Relaxed crystal structures

BaSi4O9 (Ama2), relaxed in r2SCAN:
{"group": "Ama2", "cell": {"a": 7.884, "b": 22.345, "c": 4.72}, "sites": [["Ba", "4b", 0.75, 0.2217, 0.625], ["Si", "8c", 0.9437, 0.0641, 0.5318], ["Si", "8c", 0.0537, 0.1393, 0.0536], ["O", "4a", 0, 0, 0.6584], ["O", "4b", 0.75, 0.0619, 0.4217], ["O", "8c", 0.0621, 0.0824, 0.269], ["O", "8c", 0.9527, 0.116, 0.7702], ["O", "4b", 0.25, 0.1535, 0.9579], ["O", "8c", 0.9662, 0.1983, 0.1676]]}

SrSi4O9 (Ama2), relaxed in r2SCAN:
{"group": "Ama2", "cell": {"a": 7.785, "b": 21.671, "c": 4.666}, "sites": [["Sr", "4b", 0.75, 0.221, 0.615], ["Si", "8c", 0.9447, 0.0656, 0.5529], ["Si", "8c", 0.0521, 0.1435, 0.0778], ["O", "4a", 0, 0, 0.6884], ["O", "4b", 0.75, 0.0628, 0.436], ["O", "8c", 0.0656, 0.0832, 0.2865], ["O", "8c", 0.9498, 0.1206, 0.7883], ["O", "4b", 0.25, 0.1601, 0.9801], ["O", "8c", 0.9625, 0.2025, 0.2064]]}

SrSi4O9 (C2/m), relaxed in r2SCAN:
{"group": "C2/m", "cell": {"a": 21.686, "b": 7.693, "c": 4.683, "beta": 101.77}, "sites": [["Sr", "4i", 0.2248, 0, 0.3055], ["Si", "8j", 0.0623, 0.1998, 0.2051], ["Si", "8j", 0.1432, 0.2989, 0.7659], ["O", "4g", 0, 0.2803, 0], ["O", "4i", 0.0499, 0, 0.2831], ["O", "4i", 0.3396, 0, 0.1327], ["O", "8j", 0.0806, 0.3068, 0.504], ["O", "8j", 0.1219, 0.1999, 0.0421], ["O", "8j", 0.2029, 0.2098, 0.6861]]}

SrSi4O9 (C2), relaxed in r2SCAN:
{"group": "C2", "cell": {"a": 21.844, "b": 4.695, "c": 7.793, "beta": 93.3}, "sites": [["Sr", "4c", 0.2177, 0.615, 0.7673], ["Si", "4c", 0.067, 0.6423, 0.9669], ["Si", "4c", 0.0658, 0.5173, 0.5707], ["Si", "4c", 0.1421, 0.1704, 0.0895], ["Si", "4c", 0.143, 0.0391, 0.4829], ["O", "2a", 0, 0.7675, 0], ["O", "2b", 0, 0.6377, 0.5], ["O", "4c", 0.069, 0.5034, 0.7779], ["O", "4c", 0.0848, 0.3927, 0.1038], ["O", "4c", 0.0776, 0.2049, 0.4959], ["O", "4c", 0.1175, 0.8942, 0.9756], ["O", "4c", 0.1241, 0.7062, 0.5193], ["O", "4c", 0.1622, 1.0528, 0.283], ["O", "4c", 0.201, 0.3038, 1.0141], ["O", "4c", 0.1978, 0.1274, 0.6129]]}

SrSi4O9 (P21), relaxed in r2SCAN:
{"group": "P2_1", "cell": {"a": 4.69, "b": 7.808, "c": 10.956, "beta": 102.74}, "sites": [["Sr", "2a", 0.1202, 0.74, 0.4349], ["Si", "2a", 0.0005, 0.9671, 0.1379], ["Si", "2a", 0.8728, 0.5671, 0.1275], ["Si", "2a", 0.606, 0.0806, 0.2916], ["Si", "2a", 0.4723, 0.4743, 0.2813], ["O", "2a", 0.072, 1.011, 0.0054], ["O", "2a", 0.8839, 0.773, 0.1413], ["O", "2a", 0.7513, 0.0922, 0.1683], ["O", "2a", 0.5625, 0.497, 0.1457], ["O", "2a", 0.2937, 0.9791, 0.2484], ["O", "2a", 0.1137, 0.4929, 0.2458], ["O", "2a", 0.5425, 0.2778, 0.3304], ["O", "2a", 0.8114, 0.9974, 0.4101], ["O", "2a", 0.6087, 0.6093, 0.3845]]}

CaSi4O9 (P21), relaxed in r2SCAN:
{"group": "P2_1", "cell": {"a": 4.647, "b": 7.641, "c": 10.693, "beta": 102.89}, "sites": [["Ca", "2a", 0.0764, 0.735, 0.4346], ["Si", "2a", 0.0194, 0.9756, 0.1426], ["Si", "2a", 0.8659, 0.5685, 0.1327], ["Si", "2a", 0.6313, 0.0922, 0.2998], ["Si", "2a", 0.4632, 0.4855, 0.2913], ["O", "2a", 0.0852, 0.0105, 0.0041], ["O", "2a", 0.9023, 0.7778, 0.1529], ["O", "2a", 0.7702, 0.1072, 0.1714], ["O", "2a", 0.5458, 0.5085, 0.1503], ["O", "2a", 0.3156, 0.993, 0.254], ["O", "2a", 0.0993, 0.4837, 0.2545], ["O", "2a", 0.5766, 0.292, 0.3473], ["O", "2a", 0.8494, 1.0041, 0.4178], ["O", "2a", 0.5775, 0.6371, 0.3894]]}

CaSi4O9 (C2), relaxed in r2SCAN:
{"group": "C2", "cell": {"a": 25.621, "b": 4.731, "c": 6.537, "beta": 96.93}, "sites": [["Ca", "4c", 0.2373, 0.247, 0.2662], ["Si", "4c", 0.1617, 0.7495, 0.9728], ["Si", "4c", 0.1625, 0.2516, 0.6925], ["Si", "4c", 0.0546, 0.72, 0.1411], ["Si", "4c", 0.0548, 0.2211, 0.418], ["O", "2a", 0, -0.2223, 0], ["O", "2b", 0, 0.3004, 0.5], ["O", "4c", 0.1018, -0.1891, 0.0126], ["O", "4c", 0.1017, 0.2902, 0.5968], ["O", "4c", 0.1694, 0.4137, 0.9178], ["O", "4c", 0.1727, -0.0832, 0.7584], ["O", "4c", 0.0609, 0.3921, 0.2073], ["O", "4c", 0.0566, -0.1082, 0.3556], ["O", "4c", 0.207, -0.1771, 0.1499], ["O", "4c", 0.2039, 0.3594, 0.5496]]}

SrSi4O9 (P21), relaxed in PBE0:
{"group": "P2_1", "cell": {"a": 4.722, "b": 7.817, "c": 11.081, "beta": 102.87}, "sites": [["Sr", "2a", 0.1151, 0.74, 0.4356], ["Si", "2a", 0.0135, 0.9731, 0.1381], ["Si", "2a", 0.8844, 0.5727, 0.1281], ["Si", "2a", 0.6189, 0.0873, 0.29], ["Si", "2a", 0.4811, 0.4805, 0.2806], ["O", "2a", 0.0721, 0.0164, 0.0049], ["O", "2a", 0.9058, 0.7778, 0.1434], ["O", "2a", 0.7649, 0.0958, 0.169], ["O", "2a", 0.5756, 0.5078, 0.1484], ["O", "2a", 0.3066, 0.9898, 0.2453], ["O", "2a", 0.1244, 0.4943, 0.243], ["O", "2a", 0.5602, 0.2848, 0.3287], ["O", "2a", 0.8196, 1.003, 0.4078], ["O", "2a", 0.607, 0.6149, 0.3843]]}

SrSi4O9 (Ima2), relaxed in r2SCAN:
{"group": "Ima2", "cell": {"a": 25.663, "b": 6.233, "c": 4.965}, "sites": [["Sr", "4b", 0.25, 0.07, 0], ["Si", "8c", 0.056, 0.1071, 0.4559], ["Si", "8c", 0.1624, 0.6017, 0.0034], ["O", "4a", 0, 0, 0.5066], ["O", "8c", 0.0622, 0.1847, 0.1473], ["O", "8c", 0.1, 0.5706, 0.0212], ["O", "8c", 0.1782, 0.6931, 0.7008], ["O", "8c", 0.1968, 0.0998, 0.5708]]}

BeSi4O9 (Ccc2), relaxed in r2SCAN:
{"group": "Ccc2", "cell": {"a": 23.759, "b": 6.082, "c": 4.835}, "sites": [["Be", "4a", 0, 0, 0.37], ["Si", "8d", 0.1902, 0.1405, 1.0218], ["Si", "8d", 0.0735, 0.353, 0.0691], ["O", "4c", 0.25, 0.25, 0.0926], ["O", "8d", 0.1853, 0.0862, 0.6959], ["O", "8d", 0.1397, 0.3016, 0.1095], ["O", "8d", 0.06, 0.4356, 0.7594], ["O", "8d", 0.0349, 0.1359, 0.1201]]}

BeSi4O9 (Ccc2), relaxed in PBE0:
{"group": "Ccc2", "cell": {"a": 23.765, "b": 6.126, "c": 4.869}, "sites": [["Be", "4a", 0, 0, 0.37], ["Si", "8d", 0.1905, 0.1395, 0.0315], ["Si", "8d", 0.0734, 0.3523, 0.0772], ["O", "4c", 0.25, 0.25, 0.0996], ["O", "8d", 0.1859, 0.0827, 0.7091], ["O", "8d", 0.1394, 0.298, 0.1144], ["O", "8d", 0.0602, 0.4431, 0.7742], ["O", "8d", 0.0344, 0.1363, 0.1201]]}

BeSi4O9 (Aem2), relaxed in r2SCAN:
{"group": "Aem2", "cell": {"a": 6.063, "b": 23.816, "c": 4.844}, "sites": [["Be", "4a", 0, 0, 0.37], ["Si", "8d", 0.1447, 0.1888, 0.0194], ["Si", "8d", 0.3545, 0.073, 0.0678], ["O", "4c", 0.2536, 0.25, 0.0752], ["O", "8d", 0.081, 0.1828, 0.6968], ["O", "8d", 0.3109, 0.1395, 0.1059], ["O", "8d", 0.4347, 0.0588, 0.7585], ["O", "8d", 0.1349, 0.0352, 0.1203]]}

BeSi4O9 (P42), relaxed in r2SCAN:
{"group": "P4_2", "cell": {"a": 8.576, "c": 4.779}, "sites": [["Be", "2a", 0, 0, 0.33], ["Si", "4d", 0.2551, 0.2131, 0.0408], ["Si", "4d", 0.4485, 0.1624, 0.547], ["O", "2c", 0, 0.5, 0.1776], ["O", "4d", 0.0965, 0.1052, 0.0804], ["O", "4d", 0.2922, 0.214, 0.7085], ["O", "4d", 0.3981, 0.1426, 0.2231], ["O", "4d", 0.6013, 0.2657, 0.6117]]}
